Relaxed structures: Cmcm YSi(010) on R-3m Sb(0001)

2 cells of YSi(010) on 2 of Sb(0001), with [100] along [1-210]; the film is strained by +1.2% and −2.3% in the plane and +0.2% along its normal. The learned potential PET-MAD placed the film on the substrate, for up to three pairs of terminations. DFT then relaxed up to 6 Å on each side of the interface, with the rest of the substrate held and the rest of the film rigid, and the same atoms of each slab alone.

The interface (16 Sb, 12 Si and 12 Y atoms), relaxed in r2SCAN+rVV10:
40
Lattice="4.3296 0 0 0 7.4992 0 0 0 43.2" pbc="T T F"
Sb 0.001 0.005 7.278
Sb 2.166 3.755 7.278
Sb 2.168 1.255 8.78
Sb 0.003 5.004 8.78
Sb 0.005 2.503 11.099
Sb 2.17 6.253 11.099
Sb 0 0 12.589
Sb 2.165 3.75 12.589
Sb 2.165 1.25 14.851
Sb 0 4.999 14.851
Sb 2.165 6.284 16.293
Sb 0 2.491 16.567
Sb 0 7.426 18.398
Sb 2.171 3.731 18.545
Sb 2.165 1.195 19.807
Sb 0.012 5.095 20.756
Y 2.178 3.252 22.318
Y 2.178 6.964 22.47
Si 0.013 1.356 23.3
Si 0.014 5.085 23.439
Si 0.014 3.185 24.898
Si 0.014 7.005 24.89
Y 2.179 1.354 25.522
Y 2.179 5.088 25.516
Y 0.014 3.216 27.852
Y 0.014 6.965 27.852
Si 2.179 1.339 28.531
Si 2.179 5.089 28.531
Si 2.179 3.215 30.137
Si 2.179 6.965 30.137
Y 0.014 1.341 30.817
Y 0.014 5.09 30.817
Y 2.181 3.216 33.111
Y 2.181 6.966 33.111
Si 0.015 1.342 33.815
Si 0.015 5.091 33.815
Si 0.014 3.217 35.399
Si 0.014 6.966 35.399
Y 2.18 1.344 36.006
Y 2.18 5.093 36.006

The strained slab of Cmcm YSi(010) alone (12 Si and 12 Y atoms), relaxed in r2SCAN+rVV10:
24
Lattice="4.3296 0 0 0 7.4992 0 0 0 26.88" pbc="T T F"
Y 2.183 3.17 6.76
Y 2.183 6.919 6.76
Si 0.018 1.295 7.34
Si 0.018 5.044 7.34
Si 0.018 3.169 8.964
Si 0.018 6.919 8.964
Y 2.183 1.295 9.63
Y 2.183 5.044 9.63
Y 0.018 3.169 11.958
Y 0.018 6.918 11.958
Si 2.183 1.292 12.637
Si 2.183 5.042 12.637
Si 2.182 3.168 14.242
Si 2.182 6.917 14.242
Y 0.018 1.293 14.923
Y 0.018 5.043 14.923
Y 2.184 3.169 17.217
Y 2.184 6.919 17.217
Si 0.018 1.294 17.921
Si 0.018 5.044 17.921
Si 0.018 3.17 19.505
Si 0.018 6.919 19.505
Y 2.183 1.296 20.112
Y 2.183 5.046 20.112
